Relaxed surfaces of IrO2 (I4/m)

Miller indices refer to the conventional cell with roughly a = 10.1 Å, c = 3.2 Å. A slab's termination, or an adsorbate's site, needn't be the most stable one. Unless it was free, the lattice is the bulk crystal's, which may come from another functional.

A (100) slab (16 Ir and 32 O atoms, net moment 0.6 μB), relaxed in r2SCAN:
48
Lattice="3.1577 0 0 0 10.0657 0 0 0 33.5513" pbc="T T F"
O 1.579 6.755 7.1
O 0 4.662 8.099
Ir 0 6.622 8.24
O 0 2.229 8.35
Ir 1.579 3.488 8.28
O 0 8.552 8.797
O 1.579 6.694 9.545
Ir 1.579 8.602 10.067
O 1.579 0.487 10.193
O 1.579 2.984 10.191
Ir 0 1.689 10.26
O 0 8.519 11.273
O 0 1.548 12.207
Ir 0 8.4 13.226
O 1.579 7.125 13.313
O 1.579 9.607 13.291
Ir 1.579 1.49 13.415
O 1.579 3.443 13.853
O 0 1.577 14.69
Ir 0 3.529 15.128
O 0 5.477 15.218
O 0 7.958 15.177
Ir 1.579 6.685 15.266
O 1.579 3.477 16.336
O 1.579 6.589 17.215
Ir 1.579 3.38 18.285
O 0 4.589 18.333
O 0 2.107 18.375
Ir 0 6.536 18.423
O 0 8.489 18.862
O 1.579 6.623 19.698
Ir 1.579 8.575 20.136
O 1.579 2.941 20.238
O 1.579 0.458 20.261
Ir 0 1.666 20.326
O 0 8.517 21.345
O 0 1.547 22.278
Ir 0 8.376 23.291
O 1.579 7.082 23.361
O 1.579 9.579 23.358
Ir 1.579 1.464 23.485
O 1.579 3.372 24.006
O 0 1.513 24.754
O 0 7.837 25.202
Ir 0 3.444 25.311
Ir 1.579 6.577 25.272
O 0 5.404 25.452
O 1.579 3.311 26.451

A (121) slab (32 Ir and 64 O atoms), relaxed in r2SCAN:
96
Lattice="10.5494 0 0 -1.8904 11.7316 0 0 0 24.3243" pbc="T T F"
O 1.557 5.015 7.183
O 5.887 10.881 7.183
O 5.365 0.613 7.417
O 3.241 2.585 7.357
O -0.855 6.479 7.417
O 7.57 8.45 7.357
Ir 7.192 0.81 7.809
Ir 0.972 6.676 7.809
O 8.903 1.679 7.957
O 2.683 7.545 7.957
Ir 1.737 3.396 8.178
Ir 6.066 9.262 8.178
Ir 3.804 1.098 8.4
Ir 8.134 6.964 8.4
O 6.787 2.778 8.464
O 0.567 8.644 8.464
Ir 8.681 3.37 8.766
Ir 2.462 9.236 8.766
O 0.025 3.828 9.135
O 4.354 9.694 9.135
O 2.037 1.705 9.289
O 6.366 7.571 9.289
O 8.187 5.257 9.383
O 1.967 11.123 9.383
O 6.85 0.659 9.756
O 0.63 6.524 9.756
O 2.365 4.203 9.886
O 6.694 10.069 9.886
O 4.381 2.023 10.013
O 8.71 7.889 10.013
Ir 6.253 2.453 10.382
Ir 0.033 8.319 10.382
O 8.113 3.151 10.666
O 1.894 9.017 10.666
Ir 0.655 4.832 10.751
Ir 4.985 10.698 10.751
Ir 2.733 2.567 10.988
Ir 7.063 8.433 10.988
O 5.839 4.307 11.068
O -0.38 10.173 11.068
Ir 7.703 5.011 11.318
Ir 1.483 10.876 11.318
O 9.571 5.393 11.744
O 3.351 11.259 11.744
O 1.054 3.233 11.887
O 5.383 9.099 11.887
O 2.821 0.915 12.002
O 7.151 6.781 12.002
O 5.838 2.18 12.322
O -0.382 8.046 12.322
O 1.386 5.728 12.437
O 5.715 11.594 12.437
O 3.418 3.568 12.58
O 7.747 9.433 12.58
Ir 5.285 3.95 13.006
Ir -0.934 9.816 13.006
Ir 5.926 0.528 13.336
O 7.149 4.654 13.256
Ir -0.294 6.394 13.336
O 0.929 10.52 13.256
Ir 1.784 4.129 13.573
Ir 6.114 9.995 13.573
O 4.875 5.81 13.659
O -1.345 11.676 13.659
Ir 2.406 0.642 13.942
Ir 6.735 6.508 13.942
O 4.278 1.072 14.312
O 8.608 6.938 14.312
O 0.074 4.758 14.439
O 4.404 10.624 14.439
O 1.809 2.437 14.569
O 6.138 8.302 14.569
O 4.801 3.704 14.941
O -1.418 9.569 14.941
O 6.622 1.39 15.035
O 0.402 7.256 15.035
O 2.414 5.132 15.189
O 6.744 10.998 15.189
Ir 4.307 5.591 15.558
Ir 8.637 11.457 15.558
O 1.872 0.317 15.86
Ir 4.855 1.997 15.924
O 6.201 6.183 15.86
Ir 9.184 7.863 15.924
Ir 0.702 5.565 16.146
Ir 5.032 11.431 16.146
O 10.306 1.416 16.367
O 4.086 7.282 16.367
Ir 1.467 2.285 16.516
Ir 5.797 8.151 16.516
O 3.294 2.482 16.907
O 7.623 8.348 16.907
O 5.418 0.511 16.968
O -0.802 6.376 16.968
O 0.882 3.946 17.141
O 5.211 9.812 17.141

A (110) slab (16 Ir and 32 O atoms), relaxed in r2SCAN:
48
Lattice="3.1577 0 0 0 14.235 0 0 0 27.8258" pbc="T T F"
O 1.579 4.355 7.181
O 0 11.474 7.181
Ir 0 3.709 8.117
Ir 1.579 10.827 8.116
O 1.579 2.744 8.912
O 0 9.861 8.91
O 0 0.365 9.399
O 1.579 7.483 9.398
O 0 5.004 9.538
O 1.579 12.121 9.539
Ir 1.579 1.321 10.248
Ir 0 8.439 10.247
Ir 1.579 5.785 10.474
Ir 0 12.902 10.474
O 0 2.131 11.139
O 1.579 9.249 11.139
O 0 6.743 11.327
O 1.579 13.86 11.328
O 1.579 4.324 11.763
O 0 11.441 11.764
Ir 0 3.434 12.585
Ir 1.579 10.551 12.586
O 1.579 2.603 13.555
O 0 9.72 13.555
O 0 4.515 14.271
O 1.579 11.632 14.271
Ir 1.579 3.684 15.24
Ir 0 10.801 15.24
O 0 2.794 16.062
O 1.579 9.911 16.063
O 1.579 0.375 16.498
O 0 7.492 16.499
O 1.579 4.986 16.687
O 0 12.104 16.687
Ir 0 1.333 17.351
Ir 1.579 8.45 17.352
Ir 0 5.796 17.579
Ir 1.579 12.915 17.578
O 1.579 2.114 18.287
O 0 9.231 18.288
O 1.579 6.752 18.428
O 0 13.87 18.427
O 0 4.374 18.916
O 1.579 11.491 18.914
Ir 1.579 3.408 19.71
Ir 0 10.526 19.709
O 0 2.761 20.645
O 1.579 9.88 20.645

A (120) slab (24 Ir and 48 O atoms, net moment 0.8 μB), relaxed in r2SCAN:
72
Lattice="3.1577 0 0 0 22.5076 0 0 0 28.7796" pbc="T T F"
O 0 19.841 7.124
O 0 13.013 7.223
Ir 1.579 18.932 7.805
O 1.579 15.373 7.929
Ir 1.579 13.395 8.309
O 0 17.771 8.265
Ir 0 15.979 9.045
O 1.579 11.583 9.066
O 1.579 4.022 9.38
O 0 14.04 9.447
O 1.579 19.664 9.585
Ir 0 10.604 9.74
Ir 0 3.118 10.066
O 1.579 16.438 10.154
O 0 22.056 10.239
O 1.579 9.498 10.347
O 1.579 1.953 10.522
Ir 0 20.105 10.72
Ir 1.579 0.186 11.347
O 0 18.305 11.47
O 0 10.974 11.681
O 0 3.869 11.839
O 1.579 20.743 11.835
Ir 1.579 17.193 11.952
Ir 1.579 9.837 12.302
O 0 0.674 12.449
O 1.579 6.281 12.461
O 0 16.091 12.598
O 0 8.721 12.755
Ir 1.579 4.338 12.962
Ir 0 6.939 13.558
O 1.579 2.553 13.746
O 1.579 17.664 13.898
O 0 4.998 14.063
O 1.579 10.561 14.119
Ir 0 1.444 14.236
Ir 0 16.562 14.543
O 1.579 7.445 14.661
O 0 13.008 14.716
O 1.579 0.342 14.881
O 1.579 15.454 15.034
Ir 0 11.067 15.222
Ir 1.579 13.668 15.818
O 0 9.286 16.024
O 0 1.915 16.182
O 1.579 11.725 16.319
O 0 17.332 16.331
Ir 1.579 8.169 16.477
Ir 1.579 0.813 16.828
O 0 14.137 16.941
O 1.579 19.771 16.945
O 0 7.032 17.098
O 0 22.209 17.309
Ir 1.579 17.82 17.432
Ir 0 20.409 18.06
O 1.579 16.053 18.258
O 1.579 8.509 18.433
O 0 18.457 18.541
O 1.579 1.568 18.625
Ir 0 14.888 18.714
Ir 0 7.402 19.04
O 1.579 20.849 19.195
O 0 3.966 19.332
O 1.579 13.984 19.4
Ir 0 2.027 19.735
O 1.579 6.423 19.714
O 0 0.235 20.514
Ir 1.579 4.611 20.471
O 1.579 2.633 20.851
Ir 1.579 21.582 20.975
O 0 4.993 21.557
O 0 20.673 21.656

A (210) slab (24 Ir and 48 O atoms, net moment 1.5 μB), relaxed in r2SCAN:
72
Lattice="3.1577 0 0 0 22.5076 0 0 0 29.9874" pbc="T T F"
O 1.579 17.625 7.238
Ir 0 17.358 8.337
O 1.579 21.49 8.441
Ir 0 0.127 8.963
O 0 19.134 9.131
O 1.579 1.255 9.334
O 0 3.586 9.349
O 1.579 16.768 9.43
O 0 10.962 9.488
Ir 1.579 20.11 9.878
Ir 1.579 2.958 10.313
O 0 21.296 10.419
Ir 1.579 10.653 10.581
O 0 14.643 10.613
Ir 1.579 15.815 11.126
O 0 2.447 11.513
O 1.579 12.332 11.52
O 0 10.005 11.649
O 1.579 19.119 11.552
O 1.579 4.448 11.664
O 0 16.86 11.717
Ir 0 13.365 12.167
Ir 0 18.573 12.638
O 1.579 14.541 12.676
Ir 0 3.928 12.824
O 1.579 7.914 12.869
Ir 0 9.087 13.372
O 0 5.599 13.835
O 1.579 18.115 13.828
O 1.579 3.316 13.862
O 0 12.395 13.857
O 0 20.156 13.871
O 1.579 10.133 13.965
Ir 1.579 6.653 14.429
O 0 7.829 14.929
Ir 1.579 11.825 14.925
O 0 1.174 15.058
Ir 1.579 19.686 15.063
Ir 1.579 2.35 15.559
O 1.579 21.378 16.023
O 1.579 5.687 16.125
O 0 11.355 16.116
O 0 19.116 16.13
O 0 3.404 16.152
O 1.579 13.396 16.159
Ir 0 22.423 16.615
O 1.579 1.089 17.118
Ir 0 5.075 17.163
Ir 0 12.938 17.349
O 1.579 16.969 17.311
Ir 0 18.146 17.82
O 1.579 4.555 18.323
O 0 14.651 18.271
O 0 21.506 18.338
O 1.579 12.391 18.435
O 0 6.556 18.474
O 1.579 19.179 18.467
Ir 1.579 15.696 18.861
O 0 16.868 19.375
Ir 1.579 20.858 19.406
O 0 10.214 19.568
Ir 1.579 6.045 19.674
Ir 1.579 11.4 20.109
O 0 20.549 20.499
O 0 5.417 20.638
O 1.579 14.742 20.558
O 1.579 7.748 20.654
O 0 12.377 20.857
Ir 0 8.876 21.025
O 1.579 10.021 21.546
Ir 0 14.153 21.65
O 1.579 13.886 22.749

A (130) slab (32 Ir and 64 O atoms, net moment 1.5 μB), relaxed in r2SCAN:
96
Lattice="3.1577 0 0 0 31.8305 0 0 0 30.3646" pbc="T T F"
O 0 22.542 7.031
O 0 29.307 7.93
O 1.579 24.773 8.076
Ir 1.579 22.76 8.162
Ir 1.579 28.309 8.471
O 1.579 20.857 8.644
O 0 27.093 8.759
Ir 0 19.791 9.171
Ir 0 25.207 9.27
O 0 23.231 9.383
O 1.579 18.61 9.614
O 0 12.864 10.256
O 1.579 28.767 10.341
O 1.579 25.498 10.435
O 1.579 3.755 11.132
O 0 19.88 11.146
O 1.579 15.136 11.239
O 0 31.037 11.335
Ir 1.579 13.131 11.373
Ir 0 29.037 11.527
Ir 1.579 18.666 11.598
Ir 0 2.761 11.679
O 1.579 11.239 11.907
O 0 17.498 11.893
O 1.579 1.542 11.962
O 0 27.148 12.009
Ir 1.579 25.978 12.325
Ir 0 10.182 12.446
Ir 0 15.612 12.417
Ir 1.579 31.505 12.524
O 0 13.641 12.577
O 1.579 29.505 12.723
O 0 24.793 12.803
O 1.579 9.005 12.897
O 0 3.239 13.545
O 1.579 19.113 13.501
O 1.579 15.941 13.581
O 0 31.826 13.685
O 1.579 26.159 14.319
O 0 10.282 14.421
O 1.579 5.531 14.514
O 0 21.439 14.453
Ir 1.579 3.536 14.725
Ir 0 19.446 14.667
Ir 0 24.975 14.796
Ir 1.579 9.069 14.881
O 1.579 23.808 15.122
O 1.579 1.657 15.242
O 0 7.9 15.171
O 0 17.564 15.194
Ir 1.579 16.395 15.484
Ir 0 0.49 15.568
Ir 1.579 21.928 15.64
Ir 0 6.019 15.697
O 0 4.025 15.911
O 0 15.182 15.943
O 1.579 19.933 15.85
O 1.579 31.136 16.046
O 0 25.469 16.679
O 1.579 9.524 16.784
O 0 22.225 16.82
O 1.579 6.352 16.864
O 1.579 16.459 17.468
O 0 0.671 17.562
O 1.579 27.79 17.641
O 0 11.823 17.787
Ir 1.579 25.789 17.84
Ir 0 9.852 17.948
Ir 0 15.283 17.918
Ir 1.579 31.317 18.04
O 1.579 23.922 18.403
O 0 30.147 18.356
O 0 7.966 18.472
O 1.579 14.225 18.458
Ir 0 22.704 18.685
Ir 1.579 6.798 18.767
Ir 0 28.258 18.837
Ir 1.579 12.334 18.992
O 0 26.258 19.03
O 1.579 10.328 19.126
O 0 5.584 19.219
O 1.579 21.71 19.232
O 1.579 31.797 19.93
O 1.579 28.528 20.024
O 0 12.601 20.109
O 1.579 6.854 20.751
O 0 2.234 20.982
Ir 0 0.257 21.095
Ir 0 5.673 21.194
O 0 30.202 21.605
O 1.579 4.607 21.72
Ir 1.579 28.986 21.894
Ir 1.579 2.705 22.203
O 1.579 0.692 22.288
O 0 27.988 22.435
O 0 2.923 23.334

A (310) slab (32 Ir and 64 O atoms, net moment 2 μB), relaxed in r2SCAN:
96
Lattice="3.1577 0 0 0 31.8305 0 0 0 30.4371" pbc="T T F"
O 1.579 26.236 7.282
O 1.579 30.232 7.928
O 0 3.08 8.168
Ir 0 31.437 8.284
Ir 0 26.121 8.408
O 1.579 0.776 8.492
O 0 27.993 8.934
Ir 1.579 2.604 9.213
Ir 1.579 29.063 9.541
O 1.579 25.685 9.57
O 0 30.314 9.913
O 1.579 4.272 10.336
O 0 2.272 10.475
O 0 19.934 10.454
O 0 23.743 11.041
O 1.579 7.955 11.117
O 0 12.657 11.341
O 1.579 28.309 11.335
Ir 0 9.173 11.44
Ir 1.579 24.976 11.383
Ir 0 3.925 11.559
O 1.579 10.346 11.629
Ir 1.579 19.785 11.581
O 0 26.094 11.82
O 0 5.73 12.316
O 1.579 21.583 12.266
Ir 1.579 12.161 12.378
Ir 0 27.921 12.488
O 1.579 3.464 12.674
O 0 19.296 12.73
Ir 1.579 6.849 12.764
Ir 0 22.697 12.76
O 0 8.101 13.101
O 1.579 23.934 13.097
O 1.579 13.809 13.527
O 0 29.663 13.483
O 0 11.807 13.638
O 1.579 27.637 13.731
O 0 1.496 14.154
O 1.579 17.398 14.232
Ir 1.579 2.731 14.484
O 1.579 6.112 14.576
Ir 0 18.63 14.565
O 0 21.975 14.57
Ir 0 13.448 14.744
Ir 1.579 29.367 14.729
O 0 3.857 14.922
O 1.579 19.75 15.001
O 1.579 31.179 15.436
O 0 15.241 15.515
Ir 0 5.65 15.693
Ir 1.579 21.562 15.708
Ir 0 0.468 15.872
O 1.579 12.987 15.861
O 0 28.954 15.867
Ir 1.579 16.367 15.953
O 1.579 1.7 16.205
O 0 17.603 16.283
O 1.579 23.292 16.706
O 0 7.291 16.799
O 1.579 5.289 16.91
O 0 21.266 16.954
O 0 10.997 17.336
O 1.579 26.995 17.34
Ir 1.579 12.25 17.673
Ir 0 28.232 17.677
O 0 31.632 17.707
O 1.579 15.634 17.763
Ir 0 23.008 17.949
Ir 1.579 6.938 18.059
O 0 13.368 18.121
O 1.579 29.346 18.171
O 0 24.835 18.617
O 1.579 8.753 18.808
Ir 0 15.173 18.878
Ir 1.579 31.143 18.856
Ir 0 9.925 18.998
O 0 6.441 19.096
O 1.579 22.62 19.102
Ir 1.579 25.953 19.054
O 1.579 11.143 19.32
O 0 27.186 19.396
O 0 16.826 19.962
O 0 30.995 19.983
O 1.579 14.826 20.101
O 0 20.615 20.525
Ir 1.579 21.865 20.896
O 1.579 25.244 20.867
Ir 1.579 16.494 21.224
O 0 22.935 21.503
O 1.579 18.322 21.945
Ir 0 24.808 22.029
Ir 0 19.492 22.153
O 0 16.019 22.269
O 1.579 20.697 22.509
O 1.579 24.693 23.155

A (231) slab (40 Ir and 80 O atoms), relaxed in r2SCAN:
120
Lattice="11.8829 0 0 -5.0348 12.8729 0 0 0 24.9983" pbc="T T F"
O 3.834 2.757 7.407
O 7.258 9.194 7.407
O 6.4 1.724 7.64
O -2.059 8.16 7.64
Ir 5.537 3.343 7.944
Ir -2.922 9.779 7.944
Ir 2.083 3.049 8.023
Ir 5.507 9.486 8.023
O 4.792 5.27 8.201
O -3.666 11.707 8.201
O 0.272 3.485 8.399
O 7.097 4.409 8.359
O 3.697 9.921 8.4
O -1.362 10.846 8.358
O -0.101 6.2 8.527
O 3.323 12.637 8.527
Ir 6.611 0.34 8.902
O 1.985 1.39 8.916
Ir 6.49 6.114 8.855
Ir -1.848 6.777 8.902
O 5.41 7.827 8.916
Ir -1.969 12.551 8.855
O 2.242 4.663 9.053
O 5.666 11.099 9.053
O 4.696 0.546 9.477
O 8.12 6.982 9.477
O 4.799 3.4 9.783
Ir 0.349 4.844 9.784
O -3.66 9.836 9.783
Ir 3.773 11.28 9.784
Ir 3.867 5.157 9.996
Ir 7.292 11.594 9.996
O 11.54 0.552 10.31
O -1.568 5.291 10.29
O 3.081 6.988 10.31
O 1.856 11.727 10.29
O 6.756 1.413 10.575
O 5.527 6.105 10.633
O -1.703 7.849 10.575
O -2.932 12.541 10.633
Ir 1.316 1.52 10.822
Ir 4.74 7.957 10.822
Ir 4.836 1.858 10.989
Ir 8.26 8.295 10.989
O 0.487 3.327 11.07
O 3.911 9.764 11.07
O 0.513 6.088 11.335
O 3.938 12.524 11.335
O 2.973 2.272 11.528
O 6.397 8.709 11.528
O 3.031 5.041 11.803
O 6.456 11.477 11.803
Ir 7.119 0.008 11.95
Ir -1.34 6.444 11.95
Ir 10.62 0.351 12.107
Ir 2.161 6.788 12.107
O 5.194 0.494 12.401
O 9.866 2.203 12.378
O 8.618 6.931 12.401
O 1.407 8.64 12.378
O 0.407 1.365 12.62
O 5.078 3.074 12.597
O 3.831 7.801 12.62
O -3.381 9.51 12.597
Ir -0.348 3.216 12.891
Ir 3.076 9.653 12.891
Ir 3.153 3.56 13.048
Ir 6.577 9.997 13.048
O -1.218 4.964 13.196
O 2.206 11.4 13.196
O 7.299 1.296 13.47
O -1.159 7.732 13.47
O 1.3 3.917 13.663
O 4.724 10.353 13.663
O 9.786 0.24 13.928
O 1.327 6.677 13.929
Ir 5.436 1.71 14.01
Ir -3.022 8.146 14.01
Ir 8.957 2.048 14.176
Ir 0.498 8.484 14.176
O 3.516 2.155 14.423
O 8.169 3.9 14.365
O 6.94 8.591 14.423
O -0.29 10.336 14.365
O 10.616 3.016 14.688
O 3.382 4.713 14.708
O 2.157 9.452 14.688
O 6.806 11.15 14.708
Ir 9.829 4.847 15.002
Ir 1.37 11.283 15.002
O 5.474 0.168 15.215
Ir 1.464 5.161 15.214
O 8.898 6.605 15.215
Ir 4.888 11.597 15.214
O 5.576 3.022 15.521
O -2.883 9.458 15.521
O -0.428 5.341 15.945
O 2.996 11.778 15.945
O 8.287 2.178 16.082
Ir 3.661 3.228 16.096
Ir 7.207 3.89 16.144
O -0.172 8.614 16.082
Ir 7.086 9.664 16.096
Ir -1.252 10.327 16.144
O 1.915 3.804 16.471
O 5.339 10.24 16.471
O 10 0.083 16.599
O 6.599 5.595 16.64
O 1.541 6.52 16.599
O -1.86 12.031 16.64
O 8.904 4.734 16.798
O 0.445 11.17 16.798
Ir 8.189 0.519 16.975
Ir -0.27 6.955 16.975
Ir 4.735 0.225 17.054
Ir 8.159 6.662 17.054
O 3.872 1.844 17.358
O 7.296 8.281 17.358
O 6.438 0.81 17.592
O -2.021 7.247 17.592
